Relaxed structures: Fm-3m CaF2(110) on P41212 MgAs4(100)

4 cells of CaF2(110) on 1 of MgAs4(100), with [001] along [010]; the film is strained by +3.2% and −0.5% in the plane and −1.4% along its normal. The learned potential PET-MAD placed the film on the substrate, for up to three pairs of terminations. DFT then relaxed up to 6 Å on each side of the interface, with the rest of the substrate held and the rest of the film rigid, and the same atoms of each slab alone.

The interface (72 As, 40 Ca, 80 F and 18 Mg atoms), relaxed in r2SCAN+rVV10:
210
Lattice="5.4005 0 0 0 15.8457 0 0 0 57.6" pbc="T T F"
As 3.163 13.802 6.903
Mg 1.707 11.593 7.107
As 2.862 9.39 7.623
As 0.354 0.22 8.146
As 4.816 12.487 8.107
As 2.418 14.98 8.909
Mg 1.173 8.073 9.167
As 5.264 2.165 9.274
As 3.48 10.894 9.448
As 4.889 5.956 9.588
As 0.485 13.808 9.888
As 1.848 3.292 10.13
As 0.074 10.016 10.525
As 3.167 7.163 10.797
Mg 4.325 0.043 10.879
As 0.377 4.742 11.491
Mg 1.678 11.896 11.515
As 2.805 1.98 11.932
As 4.465 8.673 12.241
As 3.265 13.885 12.386
As 2.162 5.942 12.629
As 0.946 0.746 12.866
As 2.577 9.904 13.043
As 5.04 12.63 13.451
Mg 3.766 3.961 13.571
Mg 1.066 7.923 14.139
As 2.34 15.1 14.259
As 5.277 1.98 14.667
As 3.646 11.138 14.845
As 4.862 5.942 15.082
As 0.538 13.865 15.329
As 1.754 3.215 15.566
As 0.124 9.903 15.743
As 3.061 7.177 16.151
Mg 4.334 0 16.271
Mg 1.634 11.884 16.839
As 0.361 4.708 16.96
As 2.824 1.981 17.367
As 4.455 8.669 17.545
As 3.238 13.865 17.782
As 2.162 5.942 18.029
As 0.946 0.746 18.266
As 2.577 9.904 18.444
As 5.04 12.63 18.851
Mg 3.766 3.961 18.972
Mg 1.066 7.923 19.54
As 2.34 15.1 19.66
As 5.277 1.98 20.067
As 3.646 11.138 20.245
As 4.862 5.942 20.482
As 0.538 13.865 20.729
As 1.754 3.215 20.966
As 0.124 9.903 21.144
As 3.061 7.177 21.552
Mg 4.334 0 21.672
Mg 1.634 11.884 22.24
As 0.361 4.708 22.36
As 2.824 1.981 22.768
As 4.455 8.669 22.945
As 3.238 13.865 23.182
As 2.162 5.942 23.43
As 0.946 0.746 23.667
As 2.577 9.904 23.844
As 5.04 12.63 24.252
Mg 3.766 3.961 24.372
Mg 1.066 7.923 24.94
As 2.34 15.1 25.06
As 5.277 1.98 25.468
As 3.646 11.138 25.646
As 4.885 5.941 25.933
As 0.557 13.844 26.13
As 1.773 3.208 26.29
As 0.062 9.852 26.588
Mg 4.376 0.001 27.012
As 3.071 7.116 27.076
Mg 1.625 11.766 27.552
As 0.478 4.703 27.761
As 2.775 1.875 28.021
As 4.476 8.613 28.447
As 3.09 13.861 28.574
As 2.207 5.896 28.993
As 0.796 0.966 29.079
As 2.482 9.724 29.347
Mg 3.9 3.775 29.441
As 5.105 12.71 29.45
As 3.085 11.736 30.363
As 2.184 15.268 30.38
As 0.169 2.394 30.955
As 0.364 13.956 31.341
Mg 4.492 0.279 32.12
F 3.141 0.034 33.484
F 0.394 0.195 33.602
Ca 1.739 2.197 33.692
F 3.089 4.019 33.661
F 0.507 4.076 33.738
F 0.556 7.9 33.682
F 3.129 7.875 33.693
F 3.218 11.755 33.684
Ca 1.817 5.976 33.783
Ca 1.867 9.783 33.785
F 0.644 11.719 33.804
Ca 1.917 13.563 33.773
F 3.158 1.943 35.491
Ca 4.494 3.987 35.497
Ca 4.54 7.89 35.5
Ca 4.574 11.802 35.518
F 0.513 13.894 35.499
F 3.262 13.87 35.539
Ca 4.532 0.018 35.56
F 0.431 2 35.563
F 3.18 5.93 35.591
F 0.454 5.954 35.604
F 0.484 9.825 35.611
F 3.216 9.862 35.596
Ca 1.822 1.99 37.441
F 0.483 3.947 37.437
F 3.154 3.926 37.432
F 3.17 7.901 37.448
F 0.513 11.887 37.428
F 3.177 11.881 37.425
Ca 1.84 13.846 37.447
F 0.491 15.83 37.426
F 3.161 15.839 37.429
Ca 1.823 5.934 37.467
F 0.501 7.901 37.467
Ca 1.84 9.863 37.467
F 0.464 1.966 39.327
F 3.197 1.965 39.328
Ca 4.532 3.947 39.327
F 0.464 5.928 39.327
F 3.197 5.927 39.328
Ca 4.532 7.908 39.327
F 0.464 9.889 39.327
F 3.197 9.888 39.328
Ca 4.532 11.87 39.327
F 3.197 13.85 39.328
F 0.464 13.851 39.327
Ca 4.532 15.831 39.327
Ca 1.831 1.966 41.219
F 0.497 3.946 41.219
F 3.165 3.947 41.219
Ca 1.831 5.928 41.219
F 0.497 7.908 41.219
F 3.165 7.909 41.219
Ca 1.831 9.889 41.219
F 0.497 11.869 41.219
F 3.165 11.87 41.219
Ca 1.831 13.851 41.219
F 0.497 15.83 41.219
F 3.165 15.831 41.219
F 0.464 1.966 43.111
F 3.197 1.965 43.111
Ca 4.532 3.947 43.111
F 0.464 5.928 43.111
F 3.197 5.927 43.111
Ca 4.532 7.908 43.111
F 0.464 9.889 43.111
F 3.197 9.888 43.111
Ca 4.532 11.87 43.111
F 3.197 13.85 43.111
F 0.464 13.851 43.111
Ca 4.532 15.831 43.111
Ca 1.831 1.966 45.003
F 0.497 3.946 45.003
F 3.165 3.947 45.003
Ca 1.831 5.928 45.003
F 0.497 7.908 45.003
F 3.165 7.909 45.003
Ca 1.831 9.889 45.003
F 0.497 11.869 45.003
F 3.165 11.87 45.003
Ca 1.831 13.851 45.003
F 0.497 15.83 45.003
F 3.165 15.831 45.003
F 0.468 1.964 46.906
F 3.197 1.965 46.906
Ca 4.532 3.947 46.868
F 0.468 5.926 46.906
F 3.197 5.926 46.906
Ca 4.532 7.909 46.868
F 0.468 9.887 46.906
F 3.197 9.887 46.906
Ca 4.532 11.87 46.868
F 0.468 13.848 46.906
F 3.197 13.849 46.906
Ca 4.532 15.832 46.868
F 0.503 3.944 48.761
F 3.156 3.945 48.762
F 0.503 7.905 48.761
F 3.156 7.906 48.762
F 0.503 11.867 48.761
F 3.156 11.867 48.762
F 0.503 15.828 48.761
F 3.156 15.829 48.762
Ca 1.831 1.963 48.861
Ca 1.831 5.925 48.861
Ca 1.831 9.886 48.861
Ca 1.831 13.847 48.861
Ca 4.531 3.942 50.512
Ca 4.531 7.904 50.512
Ca 4.531 11.865 50.512
Ca 4.531 15.827 50.512
F 0.4 1.963 50.684
F 3.265 1.962 50.686
F 0.4 5.924 50.684
F 3.265 5.924 50.686
F 0.4 9.886 50.684
F 3.265 9.885 50.686
F 0.4 13.847 50.684
F 3.265 13.846 50.686

The strained slab of Fm-3m CaF2(110) alone (40 Ca and 80 F atoms), relaxed in r2SCAN+rVV10:
120
Lattice="5.4005 0 0 0 15.8457 0 0 0 30.24" pbc="T T F"
F 0.536 3.917 6.619
F 3.082 3.917 6.619
F 0.536 7.878 6.619
F 3.082 7.879 6.619
F 0.536 11.84 6.619
F 3.081 11.84 6.619
F 0.536 15.801 6.619
F 3.081 15.801 6.619
Ca 1.808 1.936 6.771
Ca 1.808 5.897 6.771
Ca 1.808 9.859 6.771
Ca 1.808 13.82 6.771
Ca 4.509 3.917 8.433
Ca 4.509 7.879 8.433
Ca 4.509 11.84 8.433
Ca 4.509 15.802 8.433
F 0.436 1.936 8.528
F 3.181 1.937 8.528
F 0.436 5.898 8.528
F 3.181 5.898 8.528
F 0.436 9.859 8.528
F 3.181 9.859 8.528
F 0.436 13.821 8.528
F 3.181 13.821 8.528
Ca 1.808 1.937 10.419
F 0.472 3.918 10.386
F 3.143 3.918 10.386
Ca 1.808 5.899 10.419
F 0.472 7.879 10.386
F 3.143 7.879 10.386
Ca 1.808 9.86 10.419
F 0.472 11.841 10.386
F 3.143 11.841 10.386
Ca 1.808 13.822 10.419
F 0.472 15.802 10.386
F 3.143 15.802 10.386
F 0.441 1.938 12.282
F 3.174 1.937 12.282
Ca 4.508 3.919 12.282
F 0.441 5.9 12.282
F 3.174 5.899 12.282
Ca 4.508 7.88 12.282
F 0.441 9.861 12.282
F 3.174 9.86 12.282
Ca 4.508 11.842 12.282
F 0.441 13.822 12.282
F 3.174 13.822 12.282
Ca 4.508 15.803 12.282
Ca 1.808 1.938 14.174
F 0.474 3.918 14.174
F 3.141 3.919 14.174
Ca 1.808 5.899 14.174
F 0.474 7.879 14.174
F 3.141 7.88 14.174
Ca 1.808 9.861 14.174
F 0.474 11.841 14.174
F 3.141 11.842 14.174
Ca 1.808 13.822 14.174
F 0.474 15.802 14.174
F 3.141 15.803 14.174
F 0.441 1.938 16.066
F 3.174 1.937 16.066
Ca 4.508 3.919 16.066
F 0.441 5.9 16.066
F 3.174 5.899 16.066
Ca 4.508 7.88 16.066
F 0.441 9.861 16.066
F 3.174 9.86 16.066
Ca 4.508 11.842 16.066
F 0.441 13.822 16.066
F 3.174 13.822 16.066
Ca 4.508 15.803 16.066
Ca 1.808 1.938 17.958
F 0.474 3.918 17.958
F 3.141 3.919 17.958
Ca 1.808 5.899 17.958
F 0.474 7.879 17.958
F 3.141 7.88 17.958
Ca 1.808 9.861 17.958
F 0.474 11.841 17.958
F 3.141 11.842 17.958
Ca 1.808 13.822 17.958
F 0.474 15.802 17.958
F 3.141 15.803 17.958
Ca 4.508 3.919 19.823
Ca 4.508 7.88 19.823
Ca 4.508 11.842 19.823
Ca 4.508 15.803 19.823
F 0.445 1.936 19.861
F 3.174 1.936 19.86
F 0.445 5.897 19.861
F 3.174 5.898 19.86
F 0.445 9.859 19.861
F 3.174 9.859 19.86
F 0.445 13.82 19.861
F 3.174 13.821 19.86
F 0.48 3.916 21.716
F 3.132 3.916 21.717
F 0.48 7.877 21.716
F 3.132 7.878 21.717
F 0.48 11.838 21.716
F 3.132 11.839 21.717
F 0.48 15.8 21.716
F 3.132 15.801 21.717
Ca 1.808 1.935 21.816
Ca 1.808 5.896 21.816
Ca 1.808 9.858 21.816
Ca 1.808 13.819 21.816
Ca 4.508 3.914 23.467
Ca 4.508 7.876 23.467
Ca 4.508 11.837 23.467
Ca 4.508 15.799 23.467
F 0.377 1.935 23.639
F 3.241 1.934 23.641
F 0.377 5.896 23.639
F 3.241 5.895 23.641
F 0.377 9.858 23.639
F 3.241 9.857 23.641
F 0.377 13.819 23.639
F 3.241 13.818 23.641

The interface (72 As, 40 Ca, 80 F and 18 Mg atoms), relaxed in r2SCAN+rVV10:
210
Lattice="5.4005 0 0 0 15.8457 0 0 0 60.48" pbc="T T F"
As 2.732 2.511 7.842
Mg 4.222 0.405 7.921
As 3.221 13.855 8.331
As 1.204 1.001 8.88
As 4.999 12.583 9.411
Mg 3.665 3.809 9.945
As 2.402 15.122 10.234
As 5.34 1.953 10.721
As 3.64 11.221 10.896
As 4.871 5.984 11.012
As 0.599 13.863 11.234
As 1.708 3.222 11.68
As 0.035 9.971 11.677
As 3.026 7.196 12.057
Mg 4.367 15.784 12.209
Mg 1.687 11.908 12.758
As 0.295 4.761 12.938
As 2.847 1.95 13.378
As 4.453 8.678 13.464
As 3.256 13.863 13.739
As 2.162 5.942 13.971
As 0.946 0.746 14.208
As 2.577 9.904 14.386
As 5.04 12.63 14.793
Mg 3.766 3.961 14.914
Mg 1.066 7.923 15.482
As 2.34 15.1 15.602
As 5.277 1.98 16.01
As 3.646 11.138 16.187
As 4.862 5.942 16.424
As 0.538 13.865 16.671
As 1.754 3.215 16.908
As 0.124 9.903 17.086
As 3.061 7.177 17.494
Mg 4.334 0 17.614
Mg 1.634 11.884 18.182
As 0.361 4.708 18.302
As 2.824 1.981 18.71
As 4.455 8.669 18.887
As 3.238 13.865 19.124
As 2.162 5.942 19.372
As 0.946 0.746 19.609
As 2.577 9.904 19.786
As 5.04 12.63 20.194
Mg 3.766 3.961 20.314
Mg 1.066 7.923 20.882
As 2.34 15.1 21.002
As 5.277 1.98 21.41
As 3.646 11.138 21.588
As 4.862 5.942 21.825
As 0.538 13.865 22.072
As 1.754 3.215 22.309
As 0.124 9.903 22.486
As 3.061 7.177 22.894
Mg 4.334 0 23.014
Mg 1.634 11.884 23.582
As 0.361 4.708 23.703
As 2.824 1.981 24.11
As 4.455 8.669 24.288
As 3.238 13.865 24.525
As 2.162 5.942 24.772
As 0.946 0.746 25.009
As 2.577 9.904 25.187
As 5.04 12.63 25.594
Mg 3.766 3.961 25.715
Mg 1.066 7.923 26.283
As 2.34 15.1 26.403
As 5.277 1.98 26.811
As 3.646 11.138 26.988
As 4.882 5.905 27.26
As 0.56 13.855 27.472
As 1.736 3.225 27.743
As 0.151 9.933 27.816
As 3.012 7.09 28.282
Mg 4.346 15.803 28.388
Mg 1.67 11.942 29.002
As 0.348 4.67 29.185
As 4.422 8.664 29.518
As 2.767 2.02 29.634
As 3.312 13.917 30.011
As 1.083 0.583 30.235
As 2.247 5.833 30.225
As 2.647 9.944 30.468
As 5.095 12.567 31.011
Mg 1.022 8.011 31.189
As 2.362 15.155 31.905
As 3.81 10.913 32.354
As 0.553 13.817 32.878
As 0.055 9.363 33.168
Mg 1.357 11.497 34.034
F 2.693 11.431 35.444
F 0.065 11.804 35.504
F 2.743 3.604 35.642
F 5.311 3.618 35.627
F 2.674 7.462 35.62
Ca 4.14 13.759 35.632
F 2.781 15.573 35.619
Ca 4.044 1.693 35.739
Ca 3.98 9.295 35.684
F 5.355 15.638 35.681
Ca 4.012 5.524 35.771
F 5.241 7.427 35.801
Ca 1.33 3.61 37.45
F 5.373 9.637 37.438
F 2.724 13.483 37.407
Ca 1.372 15.543 37.44
F 2.683 1.647 37.541
Ca 1.325 7.536 37.465
F 2.627 9.562 37.505
Ca 1.343 11.564 37.483
F 0.04 13.564 37.505
F 0.013 1.669 37.55
F 5.399 5.531 37.58
F 2.657 5.58 37.562
Ca 4.048 1.65 39.413
F 2.704 3.615 39.397
F 5.37 3.609 39.421
Ca 4.037 5.585 39.419
F 2.709 7.591 39.389
F 5.371 7.61 39.372
Ca 4.038 9.564 39.383
F 2.708 11.561 39.37
F 5.383 11.552 39.372
Ca 4.05 13.542 39.381
F 2.715 15.478 39.369
F 5.386 15.509 39.385
F 0.008 1.642 41.273
F 2.676 1.643 41.273
Ca 1.343 3.624 41.273
F 0.008 5.604 41.273
F 2.676 5.605 41.273
Ca 1.343 7.585 41.273
F 0.008 9.565 41.273
F 2.676 9.566 41.273
Ca 1.343 11.547 41.273
F 0.008 13.527 41.273
F 2.676 13.527 41.273
Ca 1.343 15.508 41.273
Ca 4.043 1.643 43.165
F 2.709 3.623 43.165
F 5.376 3.624 43.165
Ca 4.043 5.604 43.165
F 2.709 7.584 43.165
F 5.376 7.585 43.165
Ca 4.043 9.566 43.165
F 2.709 11.546 43.165
F 5.376 11.547 43.165
Ca 4.043 13.527 43.165
F 2.709 15.507 43.165
F 5.376 15.508 43.165
F 0.008 1.642 45.057
F 2.676 1.643 45.057
Ca 1.343 3.624 45.057
F 0.008 5.604 45.057
F 2.676 5.605 45.057
Ca 1.343 7.585 45.057
F 0.008 9.565 45.057
F 2.676 9.566 45.057
Ca 1.343 11.547 45.057
F 0.008 13.527 45.057
F 2.676 13.527 45.057
Ca 1.343 15.508 45.057
Ca 4.043 1.643 46.949
F 2.709 3.623 46.949
F 5.376 3.624 46.949
Ca 4.043 5.604 46.949
F 2.709 7.584 46.949
F 5.376 7.585 46.949
Ca 4.043 9.566 46.949
F 2.709 11.546 46.949
F 5.376 11.547 46.949
Ca 4.043 13.527 46.949
F 2.709 15.507 46.949
F 5.376 15.508 46.949
Ca 1.343 3.624 48.814
Ca 1.343 7.585 48.814
Ca 1.343 11.547 48.814
Ca 1.343 15.508 48.814
F 0.008 1.641 48.852
F 2.68 1.641 48.852
F 0.008 5.603 48.852
F 2.68 5.603 48.852
F 0.008 9.564 48.852
F 2.68 9.564 48.852
F 0.008 13.526 48.852
F 2.68 13.525 48.852
F 2.715 3.621 50.707
F 5.367 3.621 50.708
F 2.715 7.582 50.707
F 5.367 7.583 50.708
F 2.715 11.543 50.707
F 5.367 11.544 50.708
F 2.715 15.505 50.707
F 5.367 15.506 50.708
Ca 4.043 1.64 50.807
Ca 4.043 5.601 50.807
Ca 4.043 9.563 50.807
Ca 4.043 13.524 50.807
Ca 1.342 3.619 52.458
Ca 1.342 7.581 52.458
Ca 1.342 11.542 52.458
Ca 1.342 15.504 52.458
F 0.076 1.639 52.632
F 2.611 1.64 52.63
F 0.076 5.6 52.632
F 2.611 5.601 52.63
F 0.076 9.562 52.632
F 2.611 9.563 52.63
F 0.076 13.523 52.632
F 2.611 13.524 52.63
